Relaxed point defects in InAl3N4 (P-43m)

Each is one defect in a periodic cell, named by the atoms that it adds and removes. Nearby atoms may have rearranged, and its site needn't be the most stable one. Unless it was free, the lattice is the bulk crystal's, which may come from another functional.

In in place of one N atom (Al27In10N35, charge -1, atomic moments summing to 0.7 μB), loosely relaxed in r2SCAN:
72
Lattice="0 -4.5233 -9.0466 -9.0466 0 4.5233 -4.5233 9.0466 0" pbc="T T T"
N -3.351 1.295 -7.849
N -5.809 3.287 -7.824
Al -4.407 -2.212 -6.876
Al -2.34 0.134 -6.76
Al -4.546 2.301 -6.796
Al -6.832 4.528 -6.781
N -5.582 -3.299 -5.941
N -7.793 -1.083 -5.923
N -5.754 1.262 -5.763
N -3.321 -1.146 -5.718
N -7.873 3.311 -5.727
N -3.312 3.109 -5.606
N -5.965 5.761 -5.619
Al -6.577 -2.086 -4.905
In -4.526 4.545 -4.639
In -9.004 -0.089 -4.502
In -4.528 0.102 -4.519
Al -11.277 2.229 -4.549
Al -6.804 2.276 -4.534
In -9.14 4.536 -4.494
Al -2.386 -2.235 -4.427
Al -2.241 2.194 -4.408
N -5.681 -1.178 -3.33
N -1.254 -1.223 -3.268
N -10.464 -1.064 -3.307
N -7.773 1.16 -3.319
N -10.127 3.088 -3.3
N -5.742 3.319 -3.332
N -7.893 5.714 -3.254
In -7.723 -3.18 -3.172
N -3.313 1.206 -3.235
Al -6.779 -0.027 -2.255
Al -4.543 2.278 -2.264
Al -6.791 4.51 -2.274
Al -4.524 6.744 -2.302
Al -2.296 -0.007 -2.233
Al -8.939 2.154 -2.234
Al -9.081 6.755 -2.244
Al -9.441 -2.047 -2.061
Al -11.124 4.113 -2.08
N -1.235 1.237 -1.268
N -3.327 -1.225 -1.22
N -10.242 1.221 -1.162
N -5.736 1.219 -1.209
N -7.791 3.274 -1.202
N -3.31 3.315 -1.25
N -10.228 5.673 -1.15
N -5.756 5.747 -1.242
N -7.869 -1.15 -1.126
In -4.586 8.925 -0.116
In -4.529 -0.007 0.007
Al -6.742 2.263 0.021
Al -2.253 2.283 -0.035
In -4.489 4.562 -0.045
Al -11.329 6.749 0.002
Al -6.809 6.792 -0.027
In -9.052 0.036 0.11
In -8.991 4.485 0.052
N -3.257 1.223 1.153
N -10.246 3.286 1.24
N -5.685 3.354 1.187
N -12.373 5.696 1.187
N -7.821 5.787 1.185
N -10.26 7.798 1.202
N -7.79 1.245 1.253
Al -6.749 -0.011 2.239
Al -11.3 4.515 2.243
Al -6.741 4.624 2.173
Al -9.012 2.274 2.277
Al -9.049 6.772 2.264
N -12.313 7.756 3.223
N -10.24 5.692 3.294

In in place of one N atom (Al27In10N35, charge -3, atomic moments summing to 0.6 μB), loosely relaxed in r2SCAN:
72
Lattice="0 -4.5233 -9.0466 -9.0466 0 4.5233 -4.5233 9.0466 0" pbc="T T T"
N -1.727 -0.982 -8.053
N -3.365 1.359 -7.84
N -5.779 3.306 -7.83
Al -4.465 -2.255 -6.848
Al -2.31 0.22 -6.778
Al -4.545 2.335 -6.783
Al -6.916 4.404 -6.804
Al -1.246 -2.075 -6.617
N -7.779 -1.182 -5.897
N -5.649 -3.31 -5.833
N -3.258 -1.201 -5.769
N -5.723 1.237 -5.764
N -7.872 3.206 -5.701
N -3.302 3.209 -5.647
N -6.271 5.547 -5.526
Al -6.631 -2.144 -4.706
In -4.504 4.694 -4.7
In -4.425 0.089 -4.579
Al -11.265 2.274 -4.533
Al -6.762 2.263 -4.527
In -9.016 4.548 -4.519
In -8.964 -4.384 -4.386
In -8.987 -0.221 -4.405
Al -2.352 -2.237 -4.325
N -5.563 -1.162 -3.383
N -5.7 3.356 -3.388
N -7.764 1.181 -3.31
N -3.24 1.222 -3.284
N -10.161 3.238 -3.312
N -1.219 -1.23 -3.186
N -7.883 5.719 -3.174
In -7.978 -2.615 -2.623
Al -4.491 2.333 -2.358
Al -6.592 0.073 -2.302
Al -8.953 2.231 -2.259
Al -6.729 4.511 -2.265
Al -2.227 0.001 -2.221
Al -9.059 6.781 -2.195
Al -4.493 6.809 -2.215
Al -11.166 4.334 -2.127
N -5.612 1.335 -1.262
N -3.33 3.34 -1.342
N -3.301 -1.202 -1.186
N -1.197 1.234 -1.249
N -10.219 1.331 -1.209
N -7.736 3.268 -1.233
N -5.709 5.728 -1.203
N -10.133 5.644 -1.105
N -7.167 -1.045 -1.025
In -9.083 -0.328 -0.304
Al -2.349 2.252 -0.153
In -4.622 -0.046 -0.018
Al -6.742 2.208 -0.017
In -4.432 4.531 -0.008
Al -6.762 6.794 -0.014
Al -11.243 2.256 0.057
In -8.91 4.433 0.052
Al -11.14 6.736 0.119
N -7.832 1.123 1.123
N -3.299 1.191 1.15
N -10.215 3.299 1.243
N -5.683 3.312 1.179
N -12.332 5.757 1.235
N -7.772 5.752 1.215
N -10.161 7.784 1.369
Al -6.786 -0.019 2.245
Al -8.987 2.194 2.203
Al -6.723 4.55 2.207
Al -11.264 4.527 2.258
Al -9.017 6.687 2.34
N -12.331 7.845 3.336
N -10.22 5.659 3.364

In in place of one Al atom (Al26In10N36, charge -2), loosely relaxed in r2SCAN:
72
Lattice="0 -4.5233 -9.0466 -9.0466 0 4.5233 -4.5233 9.0466 0" pbc="T T T"
N -3.334 1.271 -7.831
N -5.765 3.308 -7.833
Al -4.485 -2.252 -6.806
Al -2.303 0.049 -6.793
Al -4.541 2.283 -6.788
Al -6.841 4.487 -6.783
N -5.691 -3.297 -5.788
N -7.807 -1.217 -5.753
N -3.3 -1.202 -5.739
N -5.747 1.231 -5.746
N -7.85 3.258 -5.74
N -3.296 3.29 -5.746
N -5.935 5.624 -5.622
Al -6.734 -2.269 -4.569
Al -2.319 -2.267 -4.479
In -9.031 0.007 -4.53
In -4.527 0.014 -4.525
Al -11.304 2.26 -4.535
Al -6.79 2.263 -4.522
Al -2.26 2.261 -4.518
In -9.039 4.522 -4.529
In -4.519 4.524 -4.53
N -7.648 -3.441 -3.444
N -10.433 -1.093 -3.427
N -5.743 -1.212 -3.304
N -1.233 -1.225 -3.293
N -7.806 1.215 -3.295
N -3.305 1.226 -3.301
N -10.224 3.256 -3.31
N -5.749 3.301 -3.307
N -7.868 5.74 -3.254
In -9.041 -2.27 -2.26
Al -2.273 0.001 -2.26
Al -9.025 2.239 -2.256
Al -4.529 2.277 -2.278
Al -11.265 4.474 -2.269
Al -6.793 4.517 -2.26
Al -4.523 6.778 -2.266
Al -6.741 0.038 -2.248
Al -9.075 6.781 -2.242
N -3.324 3.311 -1.269
N -3.313 -1.221 -1.221
N -10.267 1.223 -1.216
N -1.225 1.226 -1.232
N -5.71 1.259 -1.214
N -7.816 3.288 -1.214
N -10.278 5.729 -1.202
N -5.746 5.739 -1.226
N -7.657 -1.089 -1.084
In -9.049 0.015 0.028
In -4.536 -0.002 0
Al -6.77 2.266 0.011
Al -2.301 2.274 -0.048
In -9.035 4.512 -0.001
In -4.5 4.532 -0.011
Al -11.275 6.784 0.046
Al -6.793 6.779 -0.01
In -4.526 9.03 -0.022
N -7.813 1.238 1.241
N -3.293 1.218 1.195
N -10.261 3.302 1.224
N -5.722 3.319 1.216
N -12.349 5.743 1.225
N -7.821 5.738 1.217
N -10.231 7.823 1.253
Al -6.767 0.002 2.263
Al -9.037 2.267 2.268
Al -11.31 4.524 2.259
Al -6.774 4.528 2.256
Al -9.045 6.763 2.27
N -10.267 5.737 3.289
N -12.344 7.814 3.277

In in place of one Al atom (Al26In10N36, charge -1, atomic moments summing to 0.6 μB), relaxed in r2SCAN:
72
Lattice="0 -4.5233 -9.0466 -9.0466 0 4.5233 -4.5233 9.0466 0" pbc="T T T"
N -3.333 1.263 -7.835
N -5.76 3.308 -7.833
Al -4.489 -2.254 -6.801
Al -6.773 0.005 -6.79
Al -2.299 0.048 -6.793
Al -4.538 2.28 -6.789
Al -6.832 4.488 -6.783
N -5.695 -3.301 -5.779
N -7.81 -1.215 -5.747
N -3.297 -1.203 -5.737
N -5.744 1.23 -5.745
N -7.848 3.265 -5.739
N -3.299 3.296 -5.744
N -5.906 5.627 -5.626
Al -6.736 -2.268 -4.565
Al -2.31 -2.268 -4.482
In -9.033 0.018 -4.542
In -4.527 0.011 -4.525
Al -11.304 2.261 -4.536
Al -6.788 2.262 -4.522
Al -2.259 2.262 -4.518
In -9.041 4.517 -4.524
In -4.522 4.509 -4.515
N -7.671 -3.432 -3.435
N -10.415 -1.097 -3.423
N -5.743 -1.213 -3.305
N -1.23 -1.222 -3.298
N -7.81 1.21 -3.298
N -3.306 1.224 -3.304
N -10.23 3.26 -3.308
N -5.752 3.295 -3.301
N -7.865 5.738 -3.264
In -9.042 -2.267 -2.262
Al -2.272 0.001 -2.26
Al -9.026 2.242 -2.258
Al -4.527 2.273 -2.272
Al -11.268 4.477 -2.27
Al -6.792 4.517 -2.26
Al -4.523 6.779 -2.271
Al -6.744 0.035 -2.249
Al -9.072 6.781 -2.246
N -3.324 3.314 -1.26
N -3.314 -1.22 -1.221
N -10.265 1.222 -1.216
N -1.223 1.226 -1.229
N -5.713 1.251 -1.213
N -7.819 3.291 -1.212
N -10.276 5.729 -1.204
N -5.746 5.742 -1.228
N -7.678 -1.097 -1.092
In -9.049 0.022 0.032
In -4.531 -0.001 0.001
Al -6.769 2.266 0.01
Al -2.297 2.273 -0.045
In -9.038 4.512 0.001
In -4.51 4.532 -0.01
Al -11.275 6.786 0.041
Al -6.792 6.781 -0.01
In -4.529 9.024 -0.028
N -7.814 1.238 1.24
N -3.292 1.217 1.199
N -10.261 3.301 1.224
N -5.723 3.315 1.22
N -12.351 5.741 1.217
N -7.822 5.737 1.214
N -10.234 7.825 1.246
Al -6.767 0.002 2.261
Al -9.037 2.269 2.269
Al -11.309 4.524 2.257
Al -9.044 6.768 2.266
N -10.269 5.741 3.286
N -12.345 7.815 3.277
